Relaxed structures from a DFT study of Cd on Ga's site in free-standing monolayer GaSe

They can include metastable forms and reference structures, such as a clean host or a free molecule. Learned potentials proposed many of the starting structures, and made any amorphous part.

A slab (CdGa71Se72, charge +1), relaxed in rev-vdW-DF2:
144
Lattice="22.7553 0 0 -11.3777 19.7067 0 0 0 21" pbc="T T F"
Se 7.591 2.195 8.028
Se 11.378 2.193 8.015
Se 15.165 2.195 8.027
Se 5.697 5.476 8.028
Se 9.485 5.476 8.014
Se 13.272 5.476 8.014
Se 17.06 5.476 8.027
Se -3.793 8.763 8.01
Se 0.001 8.752 8.029
Se 3.794 8.763 8.009
Se 7.588 8.757 8.015
Se 11.378 8.755 8.014
Se 15.168 8.757 8.015
Se -5.685 12.04 8.009
Se -1.896 12.043 8.017
Se 1.897 12.043 8.017
Se 5.686 12.04 8.009
Se 9.484 12.036 8.027
Se 13.272 12.036 8.028
Se -3.798 15.331 8.029
Se 0 15.327 8.017
Se 3.799 15.331 8.028
Se -1.891 18.611 8.009
Se 1.892 18.61 8.009
Se 3.809 2.199 8.056
Se 18.947 2.199 8.057
Se 0.001 2.324 8.11
Se -1.902 5.477 8.054
Se 1.903 5.477 8.055
Se -7.585 15.321 8.054
Se 7.586 15.321 8.054
Se 11.378 15.309 8.056
Se -9.364 18.544 8.111
Se 9.366 18.545 8.108
Se -5.683 18.616 8.054
Se 5.684 18.616 8.054
Ga 0.001 0 8.504
Ga 7.62 0.008 9.209
Ga 11.378 0.004 9.194
Ga 15.137 0.009 9.209
Ga 5.727 3.307 9.229
Ga 9.493 3.294 9.202
Ga 13.263 3.294 9.202
Ga 17.028 3.307 9.228
Ga 0 6.582 9.233
Ga 3.818 6.594 9.21
Ga 7.599 6.574 9.202
Ga 11.378 6.569 9.199
Ga 15.157 6.574 9.202
Ga 18.939 6.594 9.209
Ga 9.484 9.839 9.202
Ga 13.272 9.839 9.202
Ga -1.9 9.856 9.201
Ga 1.901 9.856 9.201
Ga 5.693 9.852 9.194
Ga 17.064 9.851 9.194
Ga -3.792 13.133 9.2
Ga 0 13.138 9.198
Ga 3.793 13.133 9.2
Ga 7.576 13.104 9.209
Ga 11.378 13.093 9.229
Ga 15.18 13.104 9.209
Ga -5.677 16.416 9.233
Ga -1.891 16.424 9.2
Ga 1.892 16.424 9.2
Ga 5.678 16.416 9.233
Ga 3.898 0.064 9.3
Ga 18.859 0.063 9.299
Ga 2.004 3.343 9.299
Ga 20.752 3.344 9.299
Ga 9.485 16.301 9.299
Ga 13.272 16.299 9.299
Ga 7.636 0.005 11.666
Ga 11.378 0.004 11.652
Ga 15.121 0.005 11.665
Ga 5.713 3.298 11.691
Ga 9.493 3.295 11.661
Ga 13.264 3.295 11.66
Ga 17.042 3.299 11.69
Ga 0 6.595 11.69
Ga 3.823 6.61 11.666
Ga 7.6 6.573 11.661
Ga 11.378 6.569 11.658
Ga 15.157 6.573 11.661
Ga 18.934 6.609 11.666
Ga 9.485 9.839 11.661
Ga 13.271 9.839 11.66
Ga -1.901 9.861 11.659
Ga 1.902 9.861 11.659
Ga 5.692 9.852 11.652
Ga 17.064 9.851 11.652
Ga -3.787 13.129 11.659
Ga 0 13.138 11.655
Ga 3.789 13.13 11.659
Ga 7.565 13.092 11.666
Ga 11.378 13.11 11.691
Ga 15.191 13.092 11.666
Ga -5.666 16.409 11.69
Ga -1.886 16.423 11.659
Ga 1.887 16.422 11.659
Ga 5.666 16.409 11.69
Ga 3.879 0.01 11.752
Ga 18.879 0.009 11.751
Ga 1.947 3.353 11.752
Ga 20.809 3.354 11.751
Ga 9.447 16.345 11.751
Ga 13.309 16.343 11.752
Cd 0.002 0 12.516
Se 7.606 2.192 12.85
Se 11.378 2.189 12.839
Se 9.488 5.477 12.845
Se 13.269 5.477 12.844
Se -3.802 8.782 12.847
Se 0.001 8.783 12.848
Se 3.803 8.782 12.848
Se 7.585 8.759 12.839
Se 11.378 8.752 12.845
Se 15.171 8.759 12.839
Se -5.673 12.023 12.847
Se -1.892 12.045 12.839
Se 1.893 12.045 12.839
Se 5.674 12.023 12.847
Se -3.771 15.315 12.848
Se 0.001 15.323 12.839
Se 3.772 15.315 12.848
Se -1.87 18.609 12.847
Se 1.872 18.609 12.847
Se 3.821 2.206 12.907
Se 15.15 2.192 12.85
Se 18.935 2.206 12.905
Se 5.702 5.491 12.851
Se 17.054 5.491 12.85
Se -1.933 5.553 12.871
Se 1.934 5.553 12.87
Se 9.474 12.024 12.851
Se 13.282 12.024 12.85
Se -7.535 15.255 12.871
Se 7.536 15.256 12.869
Se 11.378 15.295 12.906
Se -5.601 18.605 12.87
Se 5.603 18.605 12.869
Se 0 2.503 12.991
Se -9.208 18.454 12.99
Se 9.211 18.456 12.991

A slab (CdGa71Se72, net moment 1 μB), relaxed in rev-vdW-DF2:
144
Lattice="22.7553 0 0 -11.3777 19.7067 0 0 0 21" pbc="T T F"
Se 11.378 2.192 8.043
Se 9.482 5.474 8.042
Se 13.274 5.474 8.043
Se -3.793 8.76 8.041
Se 3.793 8.76 8.04
Se 7.587 8.757 8.043
Se 11.378 8.758 8.042
Se 15.169 8.757 8.043
Se -5.687 12.042 8.04
Se -1.896 12.042 8.042
Se 1.896 12.043 8.043
Se 5.688 12.042 8.04
Se 0.001 15.327 8.042
Se -1.894 18.611 8.039
Se 1.895 18.611 8.04
Se 0 2.234 8.119
Se 3.789 2.187 8.094
Se 7.583 2.191 8.051
Se 15.173 2.191 8.052
Se 18.967 2.187 8.096
Se -1.898 5.478 8.066
Se 1.898 5.478 8.066
Se 5.689 5.471 8.051
Se 17.067 5.471 8.052
Se 0 8.755 8.054
Se 9.484 12.044 8.051
Se 13.272 12.044 8.051
Se -7.583 15.324 8.064
Se -3.795 15.329 8.052
Se 3.796 15.329 8.053
Se 7.583 15.324 8.065
Se 11.378 15.331 8.094
Se -9.443 18.589 8.114
Se -5.685 18.611 8.064
Se 5.685 18.612 8.066
Se 9.444 18.59 8.118
Ga 0.001 -0.001 9.166
Ga 7.598 0.002 9.23
Ga 11.378 0.001 9.219
Ga 15.158 0.002 9.232
Ga 5.699 3.29 9.246
Ga 9.483 3.286 9.224
Ga 13.273 3.287 9.225
Ga 17.057 3.29 9.247
Ga 0 6.573 9.248
Ga 3.801 6.579 9.232
Ga 7.588 6.569 9.224
Ga 11.378 6.569 9.222
Ga 15.168 6.569 9.225
Ga 18.955 6.578 9.233
Ga -5.69 9.853 9.219
Ga -1.899 9.854 9.224
Ga 1.899 9.854 9.224
Ga 5.69 9.853 9.219
Ga 9.483 9.851 9.224
Ga 13.273 9.851 9.224
Ga -3.792 13.135 9.223
Ga 0 13.138 9.221
Ga 3.793 13.135 9.224
Ga 7.581 13.126 9.231
Ga 11.378 13.126 9.246
Ga 15.175 13.126 9.23
Ga -5.685 16.42 9.246
Ga -1.894 16.424 9.223
Ga 1.894 16.424 9.224
Ga 5.685 16.42 9.247
Ga 3.831 0.006 9.288
Ga 18.924 0.006 9.291
Ga 1.922 3.315 9.29
Ga 20.834 3.316 9.291
Ga 9.468 16.385 9.289
Ga 13.289 16.386 9.288
Ga 7.613 -0.001 11.687
Ga 11.378 0.001 11.676
Ga 15.143 -0.001 11.689
Ga 1.899 3.333 11.749
Ga 5.694 3.287 11.703
Ga 9.483 3.287 11.682
Ga 13.272 3.288 11.683
Ga 17.062 3.287 11.704
Ga -3.805 6.592 11.689
Ga 0 6.583 11.707
Ga 3.806 6.592 11.688
Ga 7.589 6.569 11.682
Ga 11.378 6.569 11.68
Ga 15.167 6.569 11.683
Ga 9.483 9.85 11.682
Ga 13.272 9.85 11.682
Ga -5.689 9.853 11.677
Ga -1.899 9.859 11.682
Ga 1.9 9.859 11.683
Ga 5.69 9.853 11.677
Ga -7.571 13.114 11.687
Ga -3.789 13.132 11.681
Ga 0 13.138 11.679
Ga 3.79 13.132 11.682
Ga 7.571 13.114 11.688
Ga 11.378 13.132 11.703
Ga -9.44 16.395 11.748
Ga -5.676 16.415 11.705
Ga -1.89 16.422 11.681
Ga 1.89 16.422 11.682
Ga 5.676 16.415 11.707
Ga 9.44 16.396 11.749
Ga -7.541 19.684 11.748
Ga -1.898 3.334 11.751
Cd -11.375 19.705 11.833
Ga 7.542 19.684 11.75
Se 3.803 2.194 12.887
Se 7.597 2.19 12.868
Se 11.378 2.189 12.858
Se 15.159 2.19 12.87
Se 18.953 2.195 12.889
Se -1.921 5.535 12.893
Se 1.922 5.535 12.891
Se 5.695 5.484 12.869
Se 9.485 5.476 12.861
Se 13.271 5.476 12.862
Se 17.06 5.484 12.87
Se -3.799 8.776 12.865
Se 0 8.779 12.867
Se 3.8 8.775 12.865
Se 7.585 8.758 12.858
Se 11.378 8.755 12.861
Se 15.17 8.759 12.858
Se -5.678 12.028 12.864
Se -1.893 12.045 12.861
Se 1.893 12.045 12.861
Se 5.678 12.028 12.865
Se 9.476 12.033 12.869
Se 13.28 12.033 12.868
Se -7.545 15.274 12.889
Se -3.775 15.317 12.865
Se 0 15.324 12.861
Se 3.775 15.317 12.866
Se 7.545 15.275 12.89
Se 11.378 15.316 12.887
Se -5.623 18.603 12.888
Se -1.878 18.609 12.864
Se 1.878 18.609 12.865
Se 5.623 18.603 12.891
Se 0.001 2.374 12.96
Se -9.318 18.518 12.961
Se 9.321 18.519 12.96

A slab (CdGa71Se72, charge -1), relaxed in rev-vdW-DF2:
144
Lattice="22.7553 0 0 -11.3777 19.7067 0 0 0 21" pbc="T T F"
Se 0 2.21 7.963
Se 7.576 2.19 8.019
Se 11.378 2.19 8.016
Se 15.18 2.19 8.019
Se -1.896 5.463 8.05
Se 1.896 5.463 8.05
Se 5.684 5.466 8.019
Se 9.48 5.473 8.015
Se 13.275 5.473 8.015
Se 17.071 5.466 8.02
Se -3.791 8.757 8.011
Se 0 8.755 8.018
Se 3.791 8.757 8.011
Se 7.586 8.758 8.017
Se 11.378 8.76 8.015
Se 15.17 8.758 8.017
Se -5.689 12.045 8.01
Se -1.897 12.042 8.014
Se 1.897 12.042 8.015
Se 5.689 12.045 8.01
Se 9.486 12.051 8.019
Se 13.269 12.051 8.019
Se -7.595 15.334 8.048
Se -3.795 15.329 8.017
Se 0 15.328 8.014
Se 3.795 15.329 8.017
Se 7.595 15.334 8.049
Se -9.464 18.602 7.96
Se -5.699 18.617 8.048
Se -1.898 18.611 8.01
Se 1.898 18.611 8.01
Se 5.699 18.617 8.048
Se 9.464 18.602 7.963
Se 3.77 2.177 8.081
Se 18.985 2.177 8.081
Se 11.378 15.353 8.08
Ga 0 0.001 9.215
Ga 7.584 0 9.199
Ga 15.172 0 9.2
Ga -1.843 3.26 9.243
Ga 1.843 3.26 9.242
Ga 5.677 3.277 9.214
Ga 9.474 3.281 9.192
Ga 13.281 3.281 9.193
Ga 17.079 3.277 9.214
Ga -3.792 6.568 9.201
Ga 0 6.567 9.213
Ga 3.792 6.568 9.2
Ga 7.578 6.564 9.193
Ga 11.378 6.569 9.191
Ga 15.177 6.564 9.193
Ga -5.685 9.856 9.188
Ga -1.896 9.85 9.192
Ga 1.896 9.85 9.192
Ga 5.685 9.856 9.188
Ga 9.482 9.862 9.193
Ga 13.274 9.861 9.192
Ga -7.586 13.139 9.199
Ga -3.795 13.139 9.191
Ga 0 13.138 9.19
Ga 3.795 13.139 9.192
Ga 7.586 13.139 9.2
Ga 11.378 13.152 9.214
Ga -5.69 16.423 9.211
Ga -1.899 16.424 9.191
Ga 1.899 16.424 9.191
Ga 5.691 16.423 9.212
Ga -9.477 16.482 9.24
Ga 9.477 16.481 9.241
Ga -7.635 19.672 9.241
Ga 0 19.702 9.188
Ga 7.633 19.673 9.242
Ga 11.378 6.569 11.648
Ga -5.684 9.856 11.645
Ga 5.685 9.856 11.645
Ga -3.792 13.137 11.65
Ga 0 13.138 11.647
Ga -1.896 16.422 11.65
Ga 0 19.702 11.645
Ga -1.833 3.278 11.715
Ga 1.832 3.278 11.714
Ga 5.674 3.276 11.668
Ga 9.475 3.281 11.65
Ga 13.281 3.282 11.651
Ga 17.082 3.276 11.669
Ga -3.796 6.581 11.654
Ga 0 6.576 11.67
Ga 3.797 6.581 11.654
Ga 7.579 6.565 11.651
Ga 15.176 6.565 11.651
Ga -1.896 9.854 11.65
Ga 1.897 9.854 11.65
Ga 9.482 9.861 11.651
Ga 13.273 9.86 11.65
Ga -7.576 13.127 11.653
Ga 3.792 13.137 11.65
Ga 7.576 13.128 11.654
Ga 11.378 13.155 11.668
Ga -5.682 16.418 11.668
Ga 1.896 16.422 11.65
Ga 5.683 16.419 11.67
Ga -9.455 16.479 11.712
Ga 9.455 16.48 11.712
Ga -7.621 19.655 11.712
Ga -3.779 19.704 11.653
Ga 3.78 19.704 11.654
Ga 7.621 19.655 11.714
Cd -11.374 19.705 11.764
Se 3.784 2.184 12.833
Se 7.589 2.188 12.836
Se 11.378 2.188 12.821
Se 15.166 2.189 12.836
Se 18.971 2.184 12.834
Se -1.916 5.513 12.837
Se 1.917 5.513 12.836
Se 5.69 5.478 12.837
Se 9.483 5.475 12.825
Se 13.273 5.475 12.826
Se 17.065 5.478 12.837
Se -3.797 8.771 12.831
Se 0 8.776 12.835
Se 3.797 8.771 12.831
Se 7.584 8.759 12.821
Se 11.378 8.757 12.825
Se 15.171 8.759 12.821
Se -5.68 12.033 12.831
Se -1.894 12.044 12.825
Se 1.894 12.044 12.825
Se 5.68 12.033 12.831
Se 9.479 12.04 12.836
Se 13.277 12.04 12.836
Se -7.561 15.29 12.835
Se -3.778 15.319 12.835
Se 0 15.325 12.825
Se 3.778 15.319 12.835
Se 7.561 15.29 12.836
Se 11.378 15.338 12.833
Se -5.644 18.61 12.835
Se -1.883 18.609 12.831
Se 1.883 18.609 12.831
Se 5.644 18.61 12.837
Se 0 2.357 13.04
Se -9.333 18.526 13.039
Se 9.336 18.528 13.038
